Relaxed structures from a DFT study of these cases:
- Mo in place of one Si atom in the top plane of the Si-terminated PtSi(011) surface; axes b < a < c
- Mo in place of one Si atom 1.9 Å below the Si-terminated PtSi(011) surface; axes b < a < c
- Mo in place of one Si atom 3.1 Å below the Si-terminated PtSi(011) surface; axes b < a < c
- Mo in place of one Si atom 5.1 Å below the Si-terminated PtSi(011) surface; axes b < a < c

They can include metastable forms, forms that only their symmetry keeps from distorting, and reference structures, such as a clean host or a free molecule. Many lattices were held, and may come from another functional. Learned potentials proposed many of the starting structures, and made any amorphous part.

A slab (1 Mo, 32 Pt and 31 Si atoms), relaxed in rev-vdW-DF2 with the first 20 atoms held:
64
Lattice="8.9815 0 0 -1.863 8.7861 0 0 0 24.9" pbc="T T F"
Si 0.197 2.176 5.5
Si 5.962 3.749 5.5
Si 3.756 6.569 5.5
Si 0.54 8.143 5.5
Pt 2.426 1.629 6.359
Pt 6.959 1.682 6.359
Pt 5.985 6.022 6.359
Pt 1.537 6.075 6.359
Pt -0.69 4.241 6.709
Pt 3.758 4.189 6.709
Pt -1.664 8.582 6.709
Pt 2.869 8.634 6.709
Si 4.755 2.121 7.567
Si 1.539 3.695 7.567
Si -0.667 6.514 7.567
Si 5.098 8.088 7.567
Si 1.659 0.991 8.597
Si 7.425 2.565 8.597
Si 5.218 5.384 8.597
Si 2.002 6.958 8.597
Pt 3.835 0.454 9.527
Pt 8.402 0.513 9.502
Pt 2.986 4.908 9.518
Pt 7.433 4.854 9.491
Pt 5.196 3.036 9.783
Pt 0.739 3.075 9.809
Pt -0.254 7.431 9.833
Pt 4.261 7.479 9.778
Si 6.163 0.95 10.595
Si 0.758 5.353 10.625
Si 6.51 6.946 10.618
Si 2.99 2.579 10.655
Si -0.125 1.391 11.747
Si 6.631 4.255 11.721
Si 3.456 5.786 11.749
Si 1.164 8.625 11.761
Pt -0.103 3.72 12.618
Pt 6.607 1.935 12.742
Pt 4.39 3.708 12.691
Pt -1.031 8.132 12.721
Pt 3.418 8.08 12.651
Pt 2.157 1.92 12.799
Pt 1.217 6.274 12.806
Pt 5.69 6.25 12.767
Si 5.621 8.649 13.624
Si 4.379 1.401 13.731
Si 2.2 4.207 13.762
Si -0.947 5.752 13.769
Si 8.046 2.932 14.808
Si 2.564 7.555 14.92
Si 5.014 5.043 15.027
Si 1.171 0.234 15.26
Mo 6.618 7.16 15.263
Pt 5.65 2.693 15.47
Pt 1.371 2.642 15.558
Pt 0.371 6.808 15.712
Pt 3.493 0.824 15.869
Pt 7.74 0.843 15.922
Pt 2.699 5.231 15.893
Pt 7.381 4.819 16.078
Pt 4.345 7.323 16.465
Si 3.616 3.155 16.736
Si 0.568 4.598 16.9
Si 5.642 0.719 17.12

A slab (1 Mo, 32 Pt and 31 Si atoms), relaxed in rev-vdW-DF2 with the first 20 atoms held:
64
Lattice="8.9815 0 0 -1.863 8.7861 0 0 0 24.9" pbc="T T F"
Si 0.197 2.176 5.5
Si 5.962 3.749 5.5
Si 3.756 6.569 5.5
Si 0.54 8.143 5.5
Pt 2.426 1.629 6.359
Pt 6.959 1.682 6.359
Pt 5.985 6.022 6.359
Pt 1.537 6.075 6.359
Pt -0.69 4.241 6.709
Pt 3.758 4.189 6.709
Pt -1.664 8.582 6.709
Pt 2.869 8.634 6.709
Si 4.755 2.121 7.567
Si 1.539 3.695 7.567
Si -0.667 6.514 7.567
Si 5.098 8.088 7.567
Si 1.659 0.991 8.597
Si 7.425 2.565 8.597
Si 5.218 5.384 8.597
Si 2.002 6.958 8.597
Pt 3.867 0.473 9.5
Pt 8.389 0.519 9.489
Pt 2.989 4.919 9.532
Pt 7.412 4.87 9.52
Pt 5.217 3.037 9.829
Pt 0.724 3.074 9.792
Pt -0.22 7.422 9.758
Pt 4.295 7.481 9.812
Si 2.983 2.567 10.62
Si 0.748 5.344 10.64
Si 6.529 6.958 10.65
Si 6.173 0.954 10.705
Si -0.187 1.431 11.718
Si 6.601 4.265 11.749
Si 1.228 8.64 11.71
Si 3.423 5.838 11.76
Pt -1.008 8.146 12.472
Pt -0.165 3.718 12.581
Pt 4.409 3.761 12.643
Pt 3.404 8.139 12.651
Pt 2.139 1.934 12.817
Pt 1.196 6.281 12.825
Pt 5.704 6.369 12.856
Pt 6.675 1.852 12.966
Si 2.085 4.179 13.741
Si -1.022 5.893 13.746
Si 4.369 1.423 13.757
Si 5.78 8.604 13.916
Si 1.35 0.417 14.7
Si 7.874 3.151 14.89
Si 4.63 4.764 14.919
Si 2.417 7.515 14.937
Pt 5.554 2.7 15.539
Pt 1.196 2.657 15.593
Pt 4.652 7.042 15.602
Pt 0.15 7.031 15.659
Pt 6.945 5.294 15.778
Pt 3.496 0.819 15.924
Pt 2.392 5.203 15.858
Mo 6.772 8.378 16.149
Si 5.856 0.338 16.762
Si 3.404 3.14 16.8
Si 0.125 4.691 16.798
Pt 7.78 1.761 16.913

A slab (1 Mo, 32 Pt and 31 Si atoms), relaxed in rev-vdW-DF2 with the first 20 atoms held:
64
Lattice="8.9815 0 0 -1.863 8.7861 0 0 0 24.9" pbc="T T F"
Si 0.197 2.176 5.5
Si 5.962 3.749 5.5
Si 3.756 6.569 5.5
Si 0.54 8.143 5.5
Pt 2.426 1.629 6.359
Pt 6.959 1.682 6.359
Pt 5.985 6.022 6.359
Pt 1.537 6.075 6.359
Pt -0.69 4.241 6.709
Pt 3.758 4.189 6.709
Pt -1.664 8.582 6.709
Pt 2.869 8.634 6.709
Si 4.755 2.121 7.567
Si 1.539 3.695 7.567
Si -0.667 6.514 7.567
Si 5.098 8.088 7.567
Si 1.659 0.991 8.597
Si 7.425 2.565 8.597
Si 5.218 5.384 8.597
Si 2.002 6.958 8.597
Pt 3.861 0.493 9.504
Pt 2.987 4.917 9.499
Pt 7.409 4.862 9.516
Pt 8.391 0.536 9.609
Pt -0.203 7.42 9.748
Pt 5.211 3.038 9.824
Pt 0.725 3.053 9.753
Pt 4.29 7.514 9.804
Si 2.972 2.579 10.628
Si 0.739 5.323 10.621
Si 6.534 6.966 10.643
Si 6.188 0.993 10.781
Si 6.612 4.201 11.746
Si 3.379 5.87 11.704
Si 1.155 8.692 11.718
Si -0.149 1.451 11.873
Pt -1.043 8.059 12.429
Pt -0.082 3.796 12.514
Pt 4.369 3.819 12.61
Pt 3.376 8.18 12.613
Pt 2.202 1.99 12.847
Pt 1.204 6.332 12.789
Pt 5.634 6.281 12.801
Pt 6.68 1.99 13.055
Si -1.059 5.833 13.64
Si 2.079 4.226 13.716
Si 4.392 1.512 13.765
Si 5.526 8.427 13.901
Mo 0.205 1.129 14.53
Si 4.534 4.871 14.93
Si 2.3 7.687 14.884
Si 7.707 3.015 15.352
Pt 0.02 7.134 15.472
Pt 2.992 1.002 15.61
Pt 6.796 5.382 15.688
Pt 5.354 2.74 15.752
Pt 2.269 5.303 15.796
Pt 4.526 7.225 15.799
Si 6.875 7.982 16.142
Pt 0.906 2.876 16.504
Pt 7.389 1.019 16.715
Si 3.229 3.217 16.745
Si -0.032 5.042 16.736
Si 5.105 0.425 16.86

A slab (1 Mo, 32 Pt and 31 Si atoms), relaxed in rev-vdW-DF2 with the first 20 atoms held:
64
Lattice="8.9815 0 0 -1.863 8.7861 0 0 0 24.9" pbc="T T F"
Si 0.197 2.176 5.5
Si 5.962 3.749 5.5
Si 3.756 6.569 5.5
Si 0.54 8.143 5.5
Pt 2.426 1.629 6.359
Pt 6.959 1.682 6.359
Pt 5.985 6.022 6.359
Pt 1.537 6.075 6.359
Pt -0.69 4.241 6.709
Pt 3.758 4.189 6.709
Pt -1.664 8.582 6.709
Pt 2.869 8.634 6.709
Si 4.755 2.121 7.567
Si 1.539 3.695 7.567
Si -0.667 6.514 7.567
Si 5.098 8.088 7.567
Si 1.659 0.991 8.597
Si 7.425 2.565 8.597
Si 5.218 5.384 8.597
Si 2.002 6.958 8.597
Pt 3.865 0.477 9.534
Pt 8.402 0.538 9.529
Pt 7.416 4.856 9.541
Pt 2.964 4.935 9.554
Pt -0.196 7.422 9.728
Pt 5.191 3.047 9.799
Pt 0.734 3.109 9.822
Pt 4.294 7.46 9.766
Si 6.139 0.937 10.645
Si 6.516 6.917 10.614
Si 2.97 2.571 10.662
Si 0.745 5.385 10.742
Si -0.151 1.566 11.725
Si 6.615 4.273 11.785
Si 3.34 5.858 11.801
Si 1.216 8.687 11.772
Pt -1.113 8.212 12.273
Pt 4.352 3.764 12.633
Pt 3.454 8.169 12.62
Pt -0.127 3.796 12.682
Pt 6.608 1.916 12.784
Pt 5.662 6.289 12.825
Pt 2.16 1.938 12.863
Pt 1.17 6.461 12.992
Si 5.772 8.581 13.624
Si 4.379 1.43 13.802
Si 2.105 4.205 13.827
Si -1.094 6.105 13.919
Mo -0.231 8.505 14.809
Si 8.14 3.052 14.907
Si 4.857 4.633 14.924
Si 2.226 7.305 15.226
Pt 1.416 2.431 15.638
Pt 5.864 2.513 15.602
Pt 4.807 6.989 15.57
Pt 8.08 0.728 15.707
Pt 7.114 5.008 15.938
Pt 3.652 0.824 16.001
Pt 2.691 5.026 15.98
Si 7.226 7.37 16.28
Si 5.887 0.235 16.605
Pt 0.452 6.567 16.712
Si 3.7 3.05 16.894
Si 0.423 4.251 16.91

A slab (1 Mo, 32 Pt and 31 Si atoms), relaxed in rev-vdW-DF2 with the first 20 atoms held:
64
Lattice="8.9815 0 0 -1.863 8.7861 0 0 0 24.9" pbc="T T F"
Si 0.197 2.176 5.5
Si 5.962 3.749 5.5
Si 3.756 6.569 5.5
Si 0.54 8.143 5.5
Pt 2.426 1.629 6.359
Pt 6.959 1.682 6.359
Pt 5.985 6.022 6.359
Pt 1.537 6.075 6.359
Pt -0.69 4.241 6.709
Pt 3.758 4.189 6.709
Pt -1.664 8.582 6.709
Pt 2.869 8.634 6.709
Si 4.755 2.121 7.567
Si 1.539 3.695 7.567
Si -0.667 6.514 7.567
Si 5.098 8.088 7.567
Si 1.659 0.991 8.597
Si 7.425 2.565 8.597
Si 5.218 5.384 8.597
Si 2.002 6.958 8.597
Pt 3.857 0.469 9.53
Pt 8.377 0.521 9.505
Pt 2.986 4.904 9.507
Pt 7.407 4.848 9.553
Pt 5.205 3.032 9.8
Pt 0.721 3.066 9.801
Pt -0.228 7.443 9.757
Pt 4.286 7.471 9.791
Si 2.997 2.589 10.628
Si 0.751 5.361 10.589
Si 6.525 6.941 10.634
Si 6.132 0.943 10.676
Si -0.235 1.458 11.729
Si 3.444 5.772 11.749
Si 6.557 4.186 11.776
Si 1.257 8.751 11.829
Pt -1.048 8.162 12.478
Pt -0.18 3.763 12.577
Pt 3.428 8.063 12.592
Pt 2.044 1.985 12.704
Pt 4.35 3.695 12.745
Pt 1.204 6.303 12.734
Pt 6.578 1.83 12.828
Pt 5.698 6.278 12.835
Si 2.155 4.234 13.704
Si -0.991 5.904 13.661
Si 5.691 8.564 13.694
Mo 3.779 1.061 14.617
Si 1.298 0.382 14.765
Si 8.149 3.244 14.912
Si 2.775 7.527 14.87
Si 4.933 4.824 14.957
Pt 1.425 2.703 15.511
Pt 5.9 2.724 15.483
Pt 0.474 7.136 15.498
Pt 8.085 0.866 15.753
Pt 2.682 5.277 15.817
Pt 7.235 5.355 15.821
Pt 5.009 7.109 15.771
Si 5.676 0.459 16.368
Si 3.666 2.916 16.468
Si 0.462 4.818 16.745
Si 7.296 7.666 16.759
Pt 3.488 0.674 17.199

A slab (1 Mo, 32 Pt and 31 Si atoms), relaxed in rev-vdW-DF2 with the first 20 atoms held:
64
Lattice="8.9815 0 0 -1.863 8.7861 0 0 0 24.9" pbc="T T F"
Si 0.197 2.176 5.5
Si 5.962 3.749 5.5
Si 3.756 6.569 5.5
Si 0.54 8.143 5.5
Pt 2.426 1.629 6.359
Pt 6.959 1.682 6.359
Pt 5.985 6.022 6.359
Pt 1.537 6.075 6.359
Pt -0.69 4.241 6.709
Pt 3.758 4.189 6.709
Pt -1.664 8.582 6.709
Pt 2.869 8.634 6.709
Si 4.755 2.121 7.567
Si 1.539 3.695 7.567
Si -0.667 6.514 7.567
Si 5.098 8.088 7.567
Si 1.659 0.991 8.597
Si 7.425 2.565 8.597
Si 5.218 5.384 8.597
Si 2.002 6.958 8.597
Pt 3.885 0.499 9.351
Pt 8.385 0.507 9.52
Pt 2.983 4.905 9.534
Pt 7.444 4.876 9.487
Pt 0.749 3.092 9.782
Pt 5.206 3.065 9.817
Pt -0.223 7.458 9.787
Pt 4.247 7.459 9.88
Si 2.984 2.498 10.631
Si 0.765 5.387 10.633
Si 6.549 6.931 10.626
Si 6.167 0.978 10.658
Si -0.068 1.369 11.735
Si 6.704 4.162 11.724
Si 3.497 5.799 11.786
Mo 1.671 8.648 11.804
Pt -0.072 3.652 12.625
Pt -0.839 8.117 12.629
Pt 4.481 3.745 12.69
Pt 6.708 1.802 12.849
Pt 2.174 1.918 12.804
Pt 1.258 6.184 12.814
Pt 5.926 6.224 12.822
Pt 3.686 7.827 13.107
Si 4.448 1.328 13.692
Si 5.921 8.532 13.744
Si 2.195 4.119 13.768
Si -0.903 5.755 13.764
Si 8.072 3.042 14.919
Si 1.329 0.204 14.953
Si 4.841 4.624 14.971
Si 2.624 7.399 15.212
Pt 1.362 2.546 15.637
Pt 5.788 2.477 15.604
Pt 4.979 6.965 15.618
Pt 0.349 6.853 15.736
Pt 7.107 5.119 15.837
Pt 8.067 0.746 15.861
Pt 3.543 0.754 15.87
Pt 2.592 5.082 15.911
Si 5.849 0.25 16.825
Si 3.607 3.02 16.836
Si 0.343 4.529 16.826
Si 7.135 7.437 16.843

A slab (1 Mo, 32 Pt and 31 Si atoms), relaxed in rev-vdW-DF2 with the first 20 atoms held:
64
Lattice="8.9815 0 0 -1.863 8.7861 0 0 0 24.9" pbc="T T F"
Si 0.197 2.176 5.5
Si 5.962 3.749 5.5
Si 3.756 6.569 5.5
Si 0.54 8.143 5.5
Pt 2.426 1.629 6.359
Pt 6.959 1.682 6.359
Pt 5.985 6.022 6.359
Pt 1.537 6.075 6.359
Pt -0.69 4.241 6.709
Pt 3.758 4.189 6.709
Pt -1.664 8.582 6.709
Pt 2.869 8.634 6.709
Si 4.755 2.121 7.567
Si 1.539 3.695 7.567
Si -0.667 6.514 7.567
Si 5.098 8.088 7.567
Si 1.659 0.991 8.597
Si 7.425 2.565 8.597
Si 5.218 5.384 8.597
Si 2.002 6.958 8.597
Pt 3.901 0.528 9.436
Pt 8.379 0.521 9.498
Pt 2.975 4.905 9.52
Pt 7.421 4.879 9.509
Pt -0.206 7.472 9.701
Pt 0.739 3.106 9.794
Pt 5.208 3.051 9.793
Pt 4.251 7.457 9.784
Si 2.995 2.464 10.592
Si 0.755 5.428 10.611
Si 6.529 6.97 10.61
Si 6.062 0.897 10.691
Si -0.171 1.463 11.688
Si 6.561 4.279 11.699
Si 3.375 5.914 11.751
Pt -1.114 8.156 12.462
Pt 1.975 2.049 12.64
Pt -0.232 3.833 12.556
Pt 4.351 3.768 12.589
Pt 6.647 1.899 12.782
Pt 1.194 6.325 12.79
Pt 5.661 6.292 12.816
Pt 3.416 8.141 12.757
Si 2.097 4.201 13.693
Si -1.008 5.973 13.734
Si 5.757 8.573 13.691
Si 4.45 1.64 13.852
Mo 0.894 8.753 13.996
Si 8.142 3.083 14.825
Si 4.87 4.704 14.83
Si 2.628 7.513 15.243
Pt 1.391 2.576 15.585
Pt 5.879 2.601 15.6
Pt 4.955 7.038 15.63
Pt 8.136 0.794 15.773
Pt 2.681 5.112 15.833
Pt 7.1 5.09 15.798
Pt 0.359 6.678 15.754
Si 1.499 0.204 16.27
Pt 3.718 1.026 16.406
Si 5.983 0.366 16.822
Si 0.428 4.455 16.799
Si 7.066 7.259 16.925
Si 3.848 3.318 16.955
